Relaxed structures: P63mc CdSe(11-20) on I41/a CaWO4(001)

1 cell of CdSe(11-20) on 2 of CaWO4(001), with [0001] along [110]; the film is strained by +4.8% and −1.5% in the plane and −1.3% along its normal. The learned potential PET-MAD placed the film on the substrate, for up to three pairs of terminations. DFT then relaxed up to 6 Å on each side of the interface, with the rest of the substrate held and the rest of the film rigid, and the same atoms of each slab alone.

The interface (14 Ca, 22 Cd, 56 O, 22 Se and 14 W atoms), relaxed in r2SCAN+rVV10:
128
Lattice="5.2217 5.2217 0 -5.2217 5.2217 0 0 0 56" pbc="T T F"
O -0.893 1.166 6.877
O 0.888 4.069 6.877
O -0.893 6.388 6.877
O 0.888 9.291 6.877
W -0.005 0.004 7.862
Ca 2.607 2.612 7.886
W -0.005 5.226 7.862
Ca 2.607 7.833 7.886
O -1.293 4.314 8.761
O 3.929 4.314 8.761
O -3.935 6.133 8.764
O 1.287 6.133 8.764
O -1.254 1.751 9.675
O 1.252 3.473 9.678
O -1.254 6.973 9.675
O 1.252 8.695 9.678
W -0.001 2.611 10.624
Ca -2.612 5.222 10.616
Ca 2.609 5.222 10.616
W -0.001 7.832 10.624
O 0.816 1.363 11.604
O -0.818 3.86 11.604
O 0.816 6.584 11.604
O -0.818 9.082 11.604
O -3.429 3.871 12.489
O 1.793 3.87 12.489
O -1.793 6.573 12.489
O 3.429 6.573 12.489
Ca 0 0 13.467
W -2.611 2.611 13.467
W 2.611 2.611 13.467
Ca 0 5.222 13.467
O 1.351 1.793 14.445
O -1.351 3.429 14.445
O 1.351 7.014 14.445
O -1.351 8.651 14.445
O -3.871 4.404 15.303
O 1.351 4.404 15.303
O -1.351 6.04 15.303
O 3.87 6.04 15.303
Ca 0 2.611 16.281
W -2.611 5.222 16.281
W 2.611 5.222 16.281
Ca 0 7.833 16.281
O -1.793 3.962 17.259
O 3.429 3.962 17.259
O -3.429 6.481 17.259
O 1.793 6.481 17.259
O -0.818 1.26 18.118
O 0.818 3.962 18.118
O -0.818 6.481 18.118
O 0.818 9.184 18.118
W 0 0 19.096
Ca -2.611 2.611 19.096
Ca 2.611 2.611 19.096
W 0 5.222 19.096
O -1.26 4.404 20.074
O 3.962 4.403 20.074
O -3.962 6.04 20.074
O 1.26 6.04 20.074
O 1.231 3.447 20.93
O -1.237 7.005 20.938
O 1.224 8.663 20.939
O -1.242 1.792 20.951
W 0.004 2.618 21.929
Ca -2.606 5.212 21.91
Ca 2.619 5.226 21.915
W -0.003 7.828 21.931
O 0.879 1.37 22.873
O -0.885 3.821 22.923
O 0.893 6.599 22.881
O -0.891 9.044 22.916
O -3.512 3.93 23.723
O 1.7 3.916 23.698
O -1.685 6.51 23.725
O 3.494 6.5 23.793
W -2.616 7.823 24.568
W 2.567 7.826 24.62
Ca 0.016 5.209 24.718
Ca 0.006 10.436 24.712
O 1.434 1.772 25.557
O 1.352 7.047 25.601
O -1.533 3.42 25.735
O -1.503 8.633 25.69
Se 0.747 4.714 27.628
Se -0.078 0.244 27.706
Cd -0.841 2.708 27.935
Cd 3.157 3.861 28.005
Se -2.723 2.9 29.776
Cd -3.755 5.336 29.817
Cd 0.617 6.225 29.763
Se -1.849 7.21 29.812
Se -0.129 0.279 31.932
Cd -1.15 2.736 31.913
Cd 3.198 3.599 31.926
Se 0.752 4.635 31.902
Se -2.725 2.877 34.042
Cd -3.764 5.323 34.043
Cd 0.584 6.197 34.041
Se -1.862 7.235 34.041
Se -0.115 0.266 36.178
Cd -1.153 2.712 36.179
Cd 3.195 3.586 36.177
Se 0.749 4.624 36.178
Se -2.725 2.877 38.315
Cd -3.764 5.323 38.316
Cd 0.584 6.197 38.313
Se -1.862 7.235 38.314
Cd 3.195 3.586 40.45
Se -0.115 0.266 40.451
Cd -1.153 2.712 40.452
Se 0.749 4.624 40.451
Se -2.725 2.877 42.588
Cd -3.764 5.323 42.588
Cd 0.584 6.197 42.587
Se -1.862 7.235 42.587
Se -0.088 0.284 44.737
Cd -1.125 2.735 44.682
Cd 3.213 3.617 44.678
Se 0.763 4.654 44.738
Se -2.675 2.899 46.842
Se -1.846 7.289 46.841
Cd -3.748 5.337 46.917
Cd 0.591 6.223 46.915
Cd -0.578 2.711 48.431
Cd 3.188 4.169 48.425
Se 0.043 0.301 49.112
Se 0.779 4.789 49.111

The strained slab of P63mc CdSe(11-20) alone (22 Cd and 22 Se atoms), relaxed in r2SCAN+rVV10:
44
Lattice="5.2217 5.2217 0 -5.2217 5.2217 0 0 0 35.84" pbc="T T F"
Se 0.047 0.319 7.125
Se 0.779 4.815 7.122
Cd -0.57 2.731 7.807
Cd 3.186 4.192 7.81
Cd -3.738 5.357 9.317
Cd 0.599 6.247 9.321
Se -2.67 2.921 9.396
Se -1.841 7.311 9.392
Se -0.082 0.303 11.498
Se 0.769 4.672 11.493
Cd -1.116 2.753 11.553
Cd 3.221 3.636 11.555
Se -2.719 2.895 13.647
Cd -3.757 5.341 13.648
Cd 0.59 6.215 13.646
Se -1.856 7.253 13.646
Se -0.108 0.284 15.784
Cd -1.147 2.73 15.784
Cd 3.201 3.604 15.782
Se 0.755 4.642 15.783
Se -2.719 2.895 17.92
Cd -3.757 5.341 17.921
Cd 0.59 6.215 17.919
Se -1.856 7.253 17.919
Se -0.108 0.284 20.056
Cd -1.147 2.73 20.057
Cd 3.201 3.604 20.055
Se 0.755 4.642 20.056
Se -2.719 2.895 22.193
Cd -3.757 5.341 22.194
Cd 0.59 6.215 22.192
Se -1.856 7.253 22.192
Se -0.082 0.302 24.342
Cd -1.118 2.753 24.287
Cd 3.22 3.635 24.284
Se 0.769 4.672 24.343
Se -2.669 2.917 26.447
Se -1.84 7.307 26.446
Cd -3.741 5.355 26.522
Cd 0.597 6.241 26.52
Cd -0.571 2.729 28.037
Cd 3.194 4.188 28.03
Se 0.049 0.319 28.718
Se 0.786 4.807 28.717
